Relaxed structures from a DFT study of Zn substituting for Si at the (011) twin boundary in C54 TiSi2

They can include metastable forms and reference structures, such as a clean host or a free molecule. Learned potentials proposed many of the starting structures, and made any amorphous part.

A slab (127 Si, 64 Ti and 1 Zn atoms), relaxed in r2SCAN with the first 40 atoms held:
192
Lattice="9.5577 5.9227 0 -9.5577 5.9227 0 0 0 36.36" pbc="T T F"
Si 0.636 0.672 14.702
Si -5.349 3.63 14.705
Si -0.57 3.63 14.705
Si 4.209 3.63 14.705
Si -4.143 6.595 14.702
Si 0.636 6.595 14.702
Si 5.415 6.595 14.702
Si -0.57 9.553 14.705
Si -2.964 2.669 15.547
Si 1.815 2.669 15.547
Si -6.527 5.633 15.548
Si -1.748 5.633 15.548
Si 3.031 5.633 15.548
Si 7.81 5.633 15.548
Si -2.964 8.592 15.547
Si 1.815 8.592 15.547
Ti -0.604 1.732 16.701
Ti -4.108 4.691 16.7
Ti 0.671 4.692 16.7
Ti 5.45 4.691 16.7
Ti -5.383 7.656 16.701
Ti -0.604 7.655 16.701
Ti 4.175 7.655 16.701
Ti 0.671 10.614 16.7
Si -2.963 2.673 17.856
Si 1.816 2.673 17.856
Si -6.526 5.635 17.856
Si -1.747 5.635 17.856
Si 3.032 5.635 17.856
Si 7.811 5.635 17.856
Si -2.963 8.596 17.856
Si 1.816 8.596 17.856
Si 0.637 0.671 18.694
Si -5.348 3.632 18.695
Si -0.569 3.632 18.695
Si 4.21 3.632 18.695
Si -4.142 6.594 18.694
Si 0.637 6.594 18.694
Si 5.416 6.594 18.694
Si -0.569 9.555 18.695
Zn 0.931 1.321 6.321
Si -0.45 3.289 6.522
Si -0.163 9.052 6.551
Si -0.504 5.564 6.721
Si 5.195 8.285 6.807
Si -0.644 11.341 6.773
Si -5.245 4.853 6.872
Si 4.249 5.05 6.901
Si -4.226 8.128 6.89
Ti -2.846 4.258 7.715
Ti 1.779 4.308 7.748
Ti 6.654 4.287 7.713
Ti 3.019 7.258 7.734
Ti 1.794 10.436 7.703
Ti -1.851 1.472 7.756
Ti -6.439 7.19 7.811
Ti -1.776 7.388 7.768
Si -4.07 6.325 8.602
Si 5.41 6.376 8.609
Si 4.21 3.396 8.691
Si 0.589 0.459 8.796
Si -5.398 3.372 8.786
Si 0.641 6.328 8.756
Si -0.569 3.378 8.874
Si -0.555 9.338 8.851
Si 1.834 2.425 9.706
Si -1.734 5.389 9.722
Si 3.027 5.381 9.712
Si 7.801 5.389 9.724
Si 1.806 8.367 9.676
Si -2.984 2.429 9.772
Si -6.542 5.368 9.775
Si -2.95 8.371 9.752
Ti -0.579 1.491 10.745
Ti -4.149 4.465 10.73
Ti 0.653 4.463 10.731
Ti 5.408 4.463 10.715
Ti -5.321 7.399 10.681
Ti -0.559 7.416 10.72
Ti 4.218 7.399 10.696
Ti 0.643 10.392 10.748
Si -1.763 3.541 11.685
Si 3.028 3.509 11.677
Si -7.727 6.504 11.683
Si -2.944 6.492 11.671
Si 1.838 6.512 11.657
Si 6.595 6.493 11.679
Si 3.02 9.432 11.683
Si -1.76 9.459 11.685
Si 0.63 2.525 12.723
Si -5.339 5.475 12.722
Si -0.553 5.488 12.72
Si 4.22 5.475 12.716
Si -4.158 8.437 12.708
Si 0.624 8.439 12.724
Si 5.398 8.437 12.718
Si -0.561 11.407 12.73
Ti -1.747 1.598 13.668
Ti -2.969 4.555 13.672
Ti 1.817 4.555 13.665
Ti 6.589 4.552 13.673
Ti -6.522 7.513 13.674
Ti -1.746 7.516 13.67
Ti 3.033 7.511 13.672
Ti 1.812 10.473 13.671
Ti -1.745 1.595 19.73
Ti -2.966 4.558 19.727
Ti 1.814 4.555 19.727
Ti 6.59 4.555 19.727
Ti -6.523 7.518 19.729
Ti -1.745 7.519 19.728
Ti 3.033 7.52 19.731
Ti 1.812 10.479 19.73
Si 0.624 2.529 20.681
Si -5.332 5.488 20.681
Si -0.555 5.491 20.683
Si 4.223 5.489 20.681
Si -4.156 8.448 20.682
Si 0.621 8.45 20.681
Si 5.404 8.454 20.683
Si -0.558 11.411 20.679
Si -1.755 3.545 21.723
Si 3.024 3.538 21.726
Si -7.734 6.496 21.722
Si -2.955 6.501 21.725
Si 1.822 6.506 21.728
Si 6.596 6.496 21.721
Si -1.757 9.46 21.725
Si 3.021 9.469 21.729
Ti -0.566 1.495 22.671
Ti -4.156 4.468 22.687
Ti 0.632 4.466 22.681
Ti 5.407 4.451 22.678
Ti -5.341 7.417 22.684
Ti -0.561 7.418 22.684
Ti 4.212 7.422 22.672
Ti 0.626 10.38 22.671
Si -2.966 2.428 23.628
Si 1.826 2.42 23.639
Si -1.756 5.38 23.638
Si 3.025 5.377 23.634
Si 7.803 5.378 23.634
Si -2.954 8.336 23.638
Si 1.822 8.346 23.637
Si -6.548 5.388 23.651
Si 0.638 0.452 24.65
Si -5.356 3.433 24.664
Si -0.54 3.428 24.671
Si 4.226 3.422 24.686
Si -4.159 6.386 24.695
Si 0.635 6.379 24.677
Si 5.397 6.373 24.658
Si -0.554 9.347 24.676
Ti -1.744 1.416 25.597
Ti 1.836 4.331 25.644
Ti 6.601 4.361 25.647
Ti -6.52 7.314 25.645
Ti -1.741 7.324 25.633
Ti 3.014 7.344 25.643
Ti -2.955 4.357 25.655
Ti 1.836 10.301 25.704
Si 0.654 2.294 26.583
Si -0.558 5.298 26.648
Si 4.176 5.288 26.611
Si -4.12 8.246 26.644
Si 5.38 8.225 26.556
Si -0.57 11.242 26.589
Si 0.645 8.26 26.672
Si -5.348 5.321 26.762
Si -2.932 6.245 27.538
Si 1.778 6.244 27.519
Si 6.582 6.312 27.465
Si -1.656 3.313 27.556
Si 3.052 3.28 27.643
Si -1.726 9.251 27.641
Si -7.738 6.333 27.658
Si 3.07 9.26 27.692
Ti -3.95 4.09 28.529
Ti 0.677 4.154 28.535
Ti 4.114 7.157 28.536
Ti -0.604 1.298 28.571
Ti 5.445 4.343 28.57
Ti -0.587 7.182 28.64
Ti 0.554 10.264 28.591
Ti -5.243 7.227 28.694
Si 1.953 2.039 29.493
Si 1.697 8.254 29.485
Si 7.803 4.911 29.611
Si -2.898 8.335 29.57
Si 6.403 6.796 29.748
Si 2.018 5.998 29.846
Si -2.932 6.051 29.877

A slab (128 Si and 64 Ti atoms), relaxed in r2SCAN with the first 40 atoms held:
192
Lattice="9.5577 5.9227 0 -9.5577 5.9227 0 0 0 36.36" pbc="T T F"
Si 0.636 0.672 14.702
Si -5.349 3.63 14.705
Si -0.57 3.63 14.705
Si 4.209 3.63 14.705
Si -4.143 6.595 14.702
Si 0.636 6.595 14.702
Si 5.415 6.595 14.702
Si -0.57 9.553 14.705
Si -2.964 2.669 15.547
Si 1.815 2.669 15.547
Si -6.527 5.633 15.548
Si -1.748 5.633 15.548
Si 3.031 5.633 15.548
Si 7.81 5.633 15.548
Si -2.964 8.592 15.547
Si 1.815 8.592 15.547
Ti -0.604 1.732 16.701
Ti -4.108 4.691 16.7
Ti 0.671 4.692 16.7
Ti 5.45 4.691 16.7
Ti -5.383 7.656 16.701
Ti -0.604 7.655 16.701
Ti 4.175 7.655 16.701
Ti 0.671 10.614 16.7
Si -2.963 2.673 17.856
Si 1.816 2.673 17.856
Si -6.526 5.635 17.856
Si -1.747 5.635 17.856
Si 3.032 5.635 17.856
Si 7.811 5.635 17.856
Si -2.963 8.596 17.856
Si 1.816 8.596 17.856
Si 0.637 0.671 18.694
Si -5.348 3.632 18.695
Si -0.569 3.632 18.695
Si 4.21 3.632 18.695
Si -4.142 6.594 18.694
Si 0.637 6.594 18.694
Si 5.416 6.594 18.694
Si -0.569 9.555 18.695
Si 0.736 1.527 6.569
Si -0.561 3.506 6.553
Si -0.134 5.85 6.575
Si -0.005 8.911 6.579
Si 5.141 8.348 6.785
Si -0.536 11.288 6.796
Si -5.293 4.922 6.904
Si 4.272 5.084 6.887
Si -4.243 8.136 6.874
Ti -1.769 1.47 7.747
Ti -2.898 4.265 7.738
Ti 1.782 4.35 7.723
Ti 6.646 4.302 7.718
Ti 2.97 7.262 7.708
Ti -6.505 7.207 7.761
Ti -1.79 7.372 7.766
Ti 1.8 10.303 7.789
Si -4.105 6.343 8.599
Si 5.415 6.396 8.604
Si 4.185 3.404 8.668
Si 0.628 0.463 8.768
Si -5.4 3.36 8.785
Si 0.598 6.325 8.803
Si -0.567 9.32 8.842
Si -0.588 3.41 8.901
Si 1.843 2.429 9.726
Si -1.771 5.407 9.729
Si 3.013 5.396 9.703
Si 7.805 5.392 9.717
Si 1.807 8.327 9.709
Si -2.97 8.374 9.744
Si -2.981 2.422 9.757
Si -6.529 5.376 9.771
Ti -0.574 1.496 10.728
Ti -4.148 4.461 10.728
Ti 0.652 4.465 10.742
Ti 5.401 4.472 10.699
Ti -5.331 7.407 10.687
Ti -0.576 7.422 10.738
Ti 4.223 7.391 10.702
Ti 0.648 10.381 10.74
Si -1.768 3.535 11.683
Si 3.029 3.516 11.679
Si -7.725 6.501 11.681
Si -2.96 6.493 11.681
Si 1.836 6.504 11.671
Si 6.603 6.492 11.679
Si 3.023 9.425 11.686
Si -1.77 9.464 11.68
Si 0.628 2.521 12.721
Si -5.339 5.474 12.722
Si -0.561 5.482 12.725
Si 4.224 5.474 12.717
Si -4.16 8.448 12.705
Si 0.625 8.436 12.732
Si 5.4 8.432 12.722
Si -0.557 11.404 12.724
Ti -1.744 1.593 13.669
Ti -2.969 4.554 13.673
Ti 1.815 4.553 13.666
Ti 6.59 4.554 13.673
Ti -6.523 7.515 13.674
Ti -1.748 7.517 13.668
Ti 3.036 7.511 13.673
Ti 1.814 10.474 13.669
Ti -1.745 1.595 19.73
Ti -2.966 4.558 19.727
Ti 1.814 4.555 19.727
Ti 6.591 4.555 19.727
Ti -6.523 7.518 19.73
Ti -1.745 7.518 19.728
Ti 3.034 7.52 19.731
Ti 1.813 10.479 19.73
Si 0.624 2.529 20.681
Si -5.332 5.488 20.681
Si -0.555 5.491 20.683
Si 4.224 5.489 20.681
Si -4.156 8.448 20.682
Si 0.621 8.45 20.681
Si 5.404 8.454 20.683
Si -0.558 11.411 20.679
Si -1.755 3.544 21.724
Si 3.024 3.538 21.726
Si -7.734 6.496 21.721
Si -2.954 6.501 21.725
Si 1.823 6.506 21.728
Si 6.596 6.497 21.721
Si -1.756 9.46 21.725
Si 3.022 9.469 21.729
Ti -0.566 1.495 22.671
Ti -4.156 4.467 22.687
Ti 0.632 4.466 22.681
Ti 5.407 4.451 22.678
Ti -5.341 7.417 22.683
Ti -0.561 7.418 22.684
Ti 4.213 7.422 22.671
Ti 0.626 10.381 22.671
Si -2.966 2.428 23.629
Si 1.826 2.419 23.639
Si -1.756 5.38 23.638
Si 3.026 5.377 23.635
Si 7.803 5.378 23.634
Si -2.954 8.335 23.638
Si 1.822 8.346 23.637
Si -6.548 5.388 23.651
Si 0.638 0.452 24.651
Si -5.356 3.433 24.664
Si -0.54 3.428 24.672
Si 4.226 3.422 24.686
Si -4.158 6.386 24.694
Si 0.636 6.379 24.677
Si 5.396 6.373 24.658
Si -0.553 9.347 24.676
Ti -1.744 1.415 25.598
Ti 1.836 4.331 25.644
Ti 6.601 4.361 25.647
Ti -6.52 7.313 25.645
Ti -1.74 7.324 25.633
Ti 3.015 7.344 25.643
Ti -2.954 4.356 25.656
Ti 1.836 10.301 25.703
Si 0.655 2.292 26.584
Si -0.557 5.297 26.648
Si 4.177 5.289 26.61
Si -4.119 8.244 26.642
Si 5.38 8.224 26.558
Si -0.57 11.241 26.588
Si 0.646 8.26 26.672
Si -5.348 5.322 26.763
Si -2.93 6.244 27.538
Si 1.779 6.244 27.519
Si 6.582 6.312 27.465
Si -1.655 3.312 27.558
Si 3.053 3.279 27.642
Si -1.725 9.25 27.639
Si -7.737 6.332 27.66
Si 3.07 9.258 27.69
Ti -3.95 4.09 28.529
Ti 0.679 4.153 28.536
Ti 4.114 7.156 28.538
Ti -0.605 1.294 28.572
Ti 5.446 4.341 28.568
Ti -0.585 7.182 28.639
Ti 0.554 10.263 28.592
Ti -5.241 7.229 28.695
Si 1.956 2.042 29.494
Si 1.7 8.255 29.487
Si 7.802 4.901 29.616
Si -2.89 8.338 29.571
Si 6.405 6.789 29.749
Si 2.016 5.998 29.847
Si -2.932 6.053 29.878
